Relaxed surfaces of Zr3MgO (Cmcm)

Miller indices refer to the conventional cell with roughly a = 3.4 Å, b = 11.8 Å, c = 9.3 Å. A slab's termination, or an adsorbate's site, needn't be the most stable one. Unless it was free, the lattice is the bulk crystal's, which may come from another functional.

A (001) slab (4 Mg, 4 O and 12 Zr atoms), relaxed in r2SCAN with the first 10 atoms held:
20
Lattice="3.3219 0 0 1.661 5.9042 0 0 0 31.7433" pbc="T T F"
Mg 3.322 2.977 12.217
Zr 1.661 5.619 12.217
Zr 1.661 1.47 14.34
O 0 0 14.575
Zr 3.322 4.434 14.81
Zr 3.322 0.285 16.933
Mg 1.661 2.927 16.933
Zr 3.322 4.434 19.057
O 0 0 19.292
Zr 1.661 1.47 19.527
Mg 1.661 3.014 7.279
Zr 3.322 0.364 7.675
Zr 3.322 4.413 9.588
O 1.661 5.892 9.913
Zr 1.661 1.501 10.08
Mg 3.322 2.969 21.632
Zr 1.661 5.608 21.667
Zr 1.661 1.487 23.699
O 1.661 5.872 24.1
Zr 3.322 4.386 24.162

A (130) slab (10 Mg, 10 O and 30 Zr atoms), relaxed in r2SCAN:
50
Lattice="7.7259 0 0 0 9.4333 0 0 0 26.3913" pbc="T T F"
Mg 2.282 7.075 7.404
O 5.605 0.08 8.034
O 5.605 4.637 8.034
Zr 7.72 5.03 8.007
Zr 7.72 9.12 8.007
Zr 5.335 7.075 8.093
Zr 3.475 0.247 8.52
Mg 1.23 2.358 8.484
Zr 5.832 2.358 8.503
Zr 3.475 4.47 8.52
Mg 0.12 7.075 10.107
Zr 5.672 4.972 10.388
Zr 3.195 7.075 10.425
Zr 5.672 9.178 10.388
O 3.429 0.013 10.673
O 3.429 4.704 10.673
Zr 3.715 2.358 10.817
Zr 1.208 0.301 10.905
Zr 1.208 4.415 10.905
Mg 6.738 2.358 11.347
Mg 5.689 7.075 12.61
Zr 3.473 4.94 12.863
Zr 3.473 9.21 12.863
Zr 1.082 7.075 12.986
O 1.298 0 13.196
O 1.298 4.717 13.196
Zr 1.514 2.358 13.406
Zr 6.849 0.224 13.528
Zr 6.849 4.493 13.528
Mg 4.633 2.358 13.781
Mg 3.584 7.075 15.044
Zr 1.388 5.018 15.486
Zr 1.388 9.132 15.486
Zr 6.608 7.075 15.575
O 6.893 4.729 15.719
O 6.893 9.421 15.719
Zr 4.65 0.255 16.003
Zr 7.128 2.358 15.967
Zr 4.65 4.462 16.003
Mg 2.477 2.358 16.284
Zr 6.847 4.964 17.872
Mg 1.367 7.075 17.907
Zr 4.49 7.075 17.888
Zr 6.847 9.186 17.872
Zr 4.987 2.358 18.298
Zr 2.603 0.313 18.384
Zr 2.603 4.403 18.384
O 4.717 4.797 18.357
O 4.717 9.353 18.357
Mg 0.314 2.358 18.988

A (021) slab (12 Mg, 12 O and 36 Zr atoms), relaxed in r2SCAN:
60
Lattice="3.3219 0 0 0 22.2574 0 0 0 30.0143" pbc="T T F"
O 0 17.927 7.893
Mg 0 10.691 8.453
Zr 1.661 4.982 8.616
Zr 0 15.961 8.619
Mg 1.661 21.873 8.555
Zr 1.661 18.745 8.825
Zr 0 2.251 8.979
Zr 0 7.569 8.96
Zr 1.661 13.302 8.97
O 1.661 3.183 10.109
O 0 14.244 10.112
Zr 1.661 9.672 10.976
Zr 0 20.819 11.013
Zr 0 4.133 11.227
Zr 1.661 15.259 11.21
Mg 1.661 6.687 11.294
Mg 0 17.841 11.3
Zr 1.661 1.307 11.486
Zr 0 12.42 11.504
O 0 10.243 12.382
O 1.661 21.378 12.425
Zr 0 8.098 13.436
Zr 1.661 19.247 13.476
Mg 0 2.657 13.796
Zr 1.661 10.805 13.784
Mg 1.661 13.775 13.788
Zr 0 21.964 13.801
Zr 1.661 5.266 13.928
Zr 0 16.397 13.917
O 0 6.265 15.007
O 1.661 17.394 15.007
Zr 1.661 7.263 16.086
Zr 0 18.39 16.097
Zr 1.661 1.725 16.23
Mg 0 9.873 16.218
Zr 0 12.823 16.213
Mg 1.661 21.012 16.226
Zr 1.661 15.54 16.538
Zr 0 4.431 16.578
O 0 2.287 17.633
O 1.661 13.409 17.59
Zr 0 0.11 18.51
Zr 1.661 11.223 18.529
Mg 1.661 5.843 18.72
Mg 0 16.946 18.715
Zr 0 8.397 18.787
Zr 1.661 19.528 18.804
Zr 1.661 2.857 19.038
Zr 0 13.968 19.001
O 1.661 9.347 19.905
O 0 20.543 19.902
Zr 0 10.279 21.036
Zr 1.661 21.485 21.045
Zr 0 4.961 21.054
Zr 1.661 16.042 21.19
Zr 1.661 7.548 21.399
Zr 0 18.826 21.395
Mg 1.661 12.914 21.46
Mg 0 1.839 21.561
O 0 16.86 22.121

A (011) slab (6 Mg, 6 O and 18 Zr atoms), relaxed in r2SCAN with the first 12 atoms held:
30
Lattice="3.3219 0 0 0 15.1138 0 0 0 25.6883" pbc="T T F"
Zr 0 0.021 10.818
Zr 1.661 7.284 11.185
Zr 0 4.587 11.749
Zr 1.661 12.589 12.104
Zr 0 9.893 12.668
Zr 1.661 2.043 13.035
O 0 3.338 13.769
Mg 0 7.136 13.785
O 1.661 10.895 13.769
Mg 0 14.654 13.753
Zr 1.661 4.634 14.503
Zr 0 11.897 14.87
Zr 0 2.661 7.61
Zr 1.661 0.14 8.141
Zr 0 7.876 8.582
Zr 1.661 5.241 8.968
Zr 0 12.636 9.325
Mg 1.661 10.084 9.984
Mg 1.661 2.521 10.129
O 0 6.24 10.099
O 1.661 13.851 10.097
Zr 1.661 9.141 15.321
Zr 0 2.158 15.76
Zr 1.661 14.589 16.354
Zr 0 6.581 16.702
O 0 0.447 17.009
O 1.661 7.875 17.351
Mg 1.661 4.076 17.574
Mg 1.661 11.831 17.595
Zr 0 9.349 17.759
